Relaxed structures: F-43m HfPdSn(110) on C2/m BaBiO3(111)

2 cells of HfPdSn(110) on 1 of BaBiO3(111), with [001] along [1-10]; the film is strained by −2.1% and −2.8% in the plane and +2.0% along its normal. The learned potential PET-MAD placed the film on the substrate, for up to three pairs of terminations. DFT then relaxed up to 6 Å on each side of the interface, with the rest of the substrate held and the rest of the film rigid, and the same atoms of each slab alone.

The interface (16 Ba, 16 Bi, 20 Hf, 48 O, 20 Pd and 20 Sn atoms), relaxed in r2SCAN+rVV10:
140
Lattice="6.1297 0 0 0.0374 8.7178 0 0 0 60.48" pbc="T T F"
O 1.384 8.537 7.033
O 5.198 4.206 7.087
Bi 3.339 4.167 7.921
Ba 0.077 1.999 7.991
O 3.271 1.897 8.121
Ba 0.174 6.297 8.079
Bi 3.009 8.537 8.227
O 3.076 6.429 8.283
O 4.96 8.492 9.018
O 1.153 3.945 9.488
O 4.202 4.19 9.91
O 1.972 8.65 10.007
O 0.086 6.284 10.916
Ba 2.96 2.105 11.142
Bi 6.025 4.185 11.104
Ba 2.962 6.267 11.135
Bi 6.055 8.528 11.13
O 5.798 2.1 11.349
O 1.617 4.171 12.352
O 4.225 8.228 12.493
O 4.783 4.508 12.818
O 1.262 8.565 12.959
O 3.197 1.941 13.937
Ba 6.014 1.996 14.168
Bi 2.973 4.204 14.194
Ba 6.062 6.412 14.22
Bi 2.992 8.563 14.194
O 2.749 6.466 14.452
O 4.723 8.56 15.429
O 1.164 3.9 15.57
O 1.721 0.18 15.895
O 4.33 4.237 16.037
O 0.173 6.331 17.014
Ba 2.99 6.386 17.245
Ba 3.001 2.084 17.298
Bi 6.06 4.235 17.271
Bi 6.079 8.594 17.271
O 5.818 2.139 17.529
O 1.661 4.233 18.506
O 4.269 8.29 18.648
O 4.827 4.57 18.973
O 1.306 8.627 19.114
O 3.241 2.003 20.091
Ba 6.058 2.058 20.323
Bi 3.017 4.266 20.349
Bi 3.036 8.625 20.349
Ba 6.106 6.474 20.375
O 2.793 6.528 20.606
O 4.767 8.622 21.584
O 1.208 3.962 21.725
O 1.765 0.242 22.05
O 4.374 4.299 22.191
O 0.217 6.393 23.169
Bi 6.104 4.297 23.426
Ba 3.034 6.447 23.4
Bi 6.123 8.656 23.426
Ba 3.045 2.146 23.452
O 5.862 2.201 23.684
O 1.705 4.295 24.661
O 4.314 8.351 24.802
O 4.871 4.632 25.127
O 1.35 8.689 25.269
O 3.366 2.133 26.088
Ba 6.088 2.187 26.436
Ba 0.079 6.581 26.351
Bi 3.109 4.275 26.48
Bi 3.101 8.706 26.524
O 2.779 6.465 26.878
O 5.009 0.52 28.3
O 4.647 3.981 28.292
O 1.54 3.849 28.385
O 1.812 0.076 28.842
O 6.03 6.458 29.065
Ba 3.118 6.464 29.472
Bi 6.147 4.4 29.649
Ba 3.219 2.095 29.727
Bi 0.096 8.493 29.808
O 3.66 4.566 31.356
O 3.669 8.33 31.407
O 4.879 2.097 31.851
Hf 4.971 0.197 32.699
Hf 4.982 4.002 32.679
Sn 1.984 4.379 32.806
Pd 0.441 6.459 32.758
Sn 2.017 8.527 32.833
Pd 0.823 2.097 32.873
Hf 2.151 2.102 35.042
Pd 3.63 4.267 35.015
Hf 2.063 6.458 34.998
Sn 5.164 6.452 35.006
Pd 3.654 8.649 35.035
Sn 5.262 2.097 35.132
Sn 2.144 4.285 37.322
Hf 5.161 4.289 37.318
Pd 0.581 6.457 37.312
Sn 2.161 8.624 37.325
Hf 5.183 8.633 37.325
Pd 0.59 2.101 37.356
Hf 2.097 2.101 39.598
Sn 5.2 2.097 39.596
Pd 3.65 4.279 39.598
Hf 2.116 6.46 39.598
Sn 5.219 6.456 39.596
Pd 3.669 8.638 39.598
Pd 0.576 2.1 41.87
Sn 2.145 4.276 41.868
Hf 5.171 4.28 41.87
Pd 0.595 6.459 41.87
Sn 2.163 8.635 41.868
Hf 5.19 8.639 41.87
Hf 2.097 2.101 44.143
Sn 5.2 2.097 44.141
Pd 3.65 4.279 44.143
Hf 2.116 6.46 44.143
Sn 5.219 6.456 44.141
Pd 3.669 8.638 44.143
Pd 0.576 2.1 46.416
Sn 2.145 4.276 46.414
Hf 5.171 4.28 46.416
Pd 0.595 6.459 46.416
Sn 2.163 8.635 46.414
Hf 5.19 8.639 46.416
Hf 2.097 2.101 48.688
Sn 5.2 2.097 48.686
Pd 3.65 4.279 48.688
Hf 2.116 6.46 48.688
Sn 5.219 6.456 48.686
Pd 3.669 8.638 48.688
Pd 0.569 2.099 50.937
Pd 0.587 6.458 50.937
Sn 2.132 4.272 50.952
Hf 5.168 4.28 51.008
Sn 2.15 8.631 50.952
Hf 5.187 8.639 51.008
Hf 2.127 2.092 53.123
Hf 2.145 6.451 53.123
Pd 3.682 4.268 53.16
Pd 3.7 8.627 53.16
Sn 5.308 2.089 53.467
Sn 5.326 6.448 53.467

The strained slab of F-43m HfPdSn(110) alone (20 Hf, 20 Pd and 20 Sn atoms), relaxed in r2SCAN+rVV10:
60
Lattice="6.1297 0 0 0.0374 8.7178 0 0 0 34.56" pbc="T T F"
Sn 2.362 4.266 6.79
Sn 2.381 8.625 6.79
Pd 0.666 2.09 7.132
Pd 0.685 6.449 7.132
Hf 5.294 4.272 7.16
Hf 5.313 8.631 7.16
Hf 2.15 2.1 9.273
Sn 5.246 2.092 9.34
Pd 3.73 4.277 9.325
Hf 2.168 6.459 9.273
Sn 5.265 6.451 9.34
Pd 3.749 8.636 9.325
Pd 0.636 2.096 11.589
Sn 2.209 4.272 11.583
Hf 5.236 4.278 11.595
Pd 0.655 6.455 11.589
Sn 2.228 8.631 11.583
Hf 5.255 8.637 11.595
Hf 2.159 2.097 13.862
Sn 5.262 2.093 13.86
Pd 3.712 4.275 13.862
Hf 2.177 6.456 13.862
Sn 5.28 6.452 13.86
Pd 3.73 8.634 13.862
Pd 0.637 2.096 16.135
Sn 2.206 4.272 16.133
Hf 5.233 4.276 16.135
Pd 0.656 6.455 16.135
Sn 2.225 8.631 16.133
Hf 5.252 8.635 16.135
Hf 2.159 2.097 18.408
Sn 5.262 2.093 18.406
Pd 3.712 4.275 18.408
Hf 2.177 6.456 18.408
Sn 5.28 6.452 18.406
Pd 3.73 8.634 18.408
Pd 0.637 2.096 20.68
Sn 2.206 4.272 20.678
Hf 5.233 4.276 20.68
Pd 0.656 6.455 20.68
Sn 2.225 8.631 20.678
Hf 5.252 8.635 20.68
Hf 2.159 2.097 22.953
Sn 5.262 2.093 22.951
Pd 3.712 4.275 22.953
Hf 2.177 6.456 22.953
Sn 5.28 6.452 22.951
Pd 3.73 8.634 22.953
Pd 0.63 2.095 25.201
Sn 2.193 4.268 25.216
Pd 0.649 6.453 25.201
Sn 2.212 8.627 25.216
Hf 5.23 4.276 25.272
Hf 5.248 8.635 25.272
Hf 2.188 2.088 27.388
Pd 3.743 4.264 27.425
Hf 2.207 6.447 27.388
Pd 3.762 8.623 27.425
Sn 5.369 2.084 27.732
Sn 5.388 6.443 27.732

The interface (16 Ba, 16 Bi, 20 Hf, 48 O, 20 Pd and 20 Sn atoms), relaxed in r2SCAN+rVV10:
140
Lattice="6.1297 0 0 0.0374 8.7178 0 0 0 60.48" pbc="T T F"
O 1.427 4.092 6.815
O 4.74 4.223 7.01
Ba 6.054 2.254 7.933
Bi 3.014 4.151 8.032
Ba 0.032 6.036 8.043
Bi 3.045 8.529 8.095
O 3.19 2.045 8.34
O 2.83 6.242 8.419
O 4.965 8.451 8.882
O 1.217 3.911 9.537
O 4.282 4.214 9.907
O 1.943 8.624 9.874
O 0.09 6.272 10.905
Ba 2.95 2.059 11.117
Bi 6.023 4.182 11.146
Ba 2.949 6.283 11.12
Bi 6.07 8.513 11.054
O 5.821 2.095 11.321
O 1.617 4.171 12.351
O 4.225 8.228 12.493
O 4.783 4.508 12.818
O 1.262 8.565 12.959
O 3.197 1.941 13.937
Ba 6.014 1.996 14.168
Bi 2.973 4.204 14.194
Ba 6.062 6.412 14.22
Bi 2.992 8.563 14.194
O 2.749 6.466 14.451
O 4.723 8.56 15.429
O 1.164 3.9 15.57
O 1.721 0.18 15.895
O 4.33 4.237 16.036
O 0.173 6.331 17.014
Ba 2.99 6.386 17.245
Ba 3.001 2.084 17.297
Bi 6.06 4.235 17.271
Bi 6.079 8.594 17.271
O 5.818 2.139 17.529
O 1.661 4.233 18.506
O 4.269 8.29 18.647
O 4.827 4.57 18.972
O 1.306 8.627 19.114
O 3.241 2.003 20.091
Ba 6.058 2.058 20.322
Bi 3.017 4.266 20.349
Bi 3.036 8.625 20.349
Ba 6.106 6.474 20.375
O 2.793 6.528 20.606
O 4.767 8.622 21.584
O 1.208 3.962 21.725
O 1.765 0.242 22.05
O 4.374 4.299 22.191
O 0.217 6.393 23.169
Bi 6.104 4.297 23.426
Ba 3.034 6.447 23.4
Bi 6.123 8.656 23.426
Ba 3.045 2.146 23.452
O 5.862 2.201 23.683
O 1.705 4.295 24.661
O 4.314 8.351 24.802
O 4.871 4.632 25.127
O 1.35 8.689 25.268
O 3.379 2.141 26.269
Ba 0.06 6.592 26.406
Ba 6.102 2.076 26.482
Bi 3.076 4.304 26.483
Bi 3.092 8.687 26.523
O 2.799 6.485 26.815
O 1.333 3.773 28.137
O 4.696 0.136 28.277
O 1.563 0.266 28.528
O 4.445 4.248 28.576
O 0.317 6.463 29.001
Ba 3.066 2.112 29.435
Ba 3.188 6.627 29.366
Bi 0.081 4.468 29.693
Bi 0.09 8.493 29.839
O 0.859 2.039 30.971
O 1.736 7.597 31.344
O 5.451 6.298 31.688
Hf 1.025 2.14 32.834
Hf 0.935 6.545 32.769
Sn 4.116 2.212 33.037
Pd 2.52 4.328 33.047
Pd 2.663 0.015 33.062
Sn 4.035 6.453 33.194
Sn 1.114 8.671 35.237
Pd 5.646 2.14 35.319
Sn 1.048 4.321 35.28
Hf 4.089 4.286 35.293
Pd 5.654 6.51 35.316
Hf 4.145 8.714 35.279
Hf 1.039 2.139 37.55
Sn 4.138 2.134 37.581
Pd 2.584 4.317 37.569
Hf 1.061 6.504 37.552
Sn 4.16 6.496 37.569
Pd 2.603 8.679 37.555
Pd 5.645 2.138 39.836
Sn 1.084 4.315 39.834
Hf 4.111 4.319 39.836
Pd 5.664 6.497 39.836
Sn 1.103 8.674 39.834
Hf 4.129 8.678 39.836
Hf 1.037 2.139 42.109
Sn 4.14 2.135 42.107
Pd 2.59 4.318 42.109
Hf 1.055 6.498 42.109
Sn 4.158 6.494 42.107
Pd 2.608 8.677 42.109
Pd 5.645 2.138 44.381
Sn 1.084 4.315 44.379
Hf 4.111 4.319 44.381
Pd 5.664 6.497 44.381
Sn 1.103 8.674 44.379
Hf 4.129 8.678 44.381
Hf 1.037 2.139 46.654
Sn 4.14 2.135 46.652
Pd 2.59 4.318 46.654
Hf 1.055 6.498 46.654
Sn 4.158 6.494 46.652
Pd 2.608 8.677 46.654
Pd 5.645 2.138 48.927
Sn 1.084 4.315 48.925
Hf 4.111 4.319 48.927
Pd 5.664 6.497 48.927
Sn 1.103 8.674 48.925
Hf 4.129 8.678 48.927
Hf 1.034 2.139 51.246
Sn 4.127 2.131 51.19
Pd 2.582 4.317 51.175
Hf 1.052 6.498 51.246
Sn 4.145 6.49 51.19
Pd 2.601 8.675 51.175
Pd 5.676 2.127 53.398
Hf 4.14 4.31 53.361
Pd 5.695 6.486 53.398
Hf 4.159 8.668 53.361
Sn 1.192 4.307 53.705
Sn 1.21 8.665 53.705
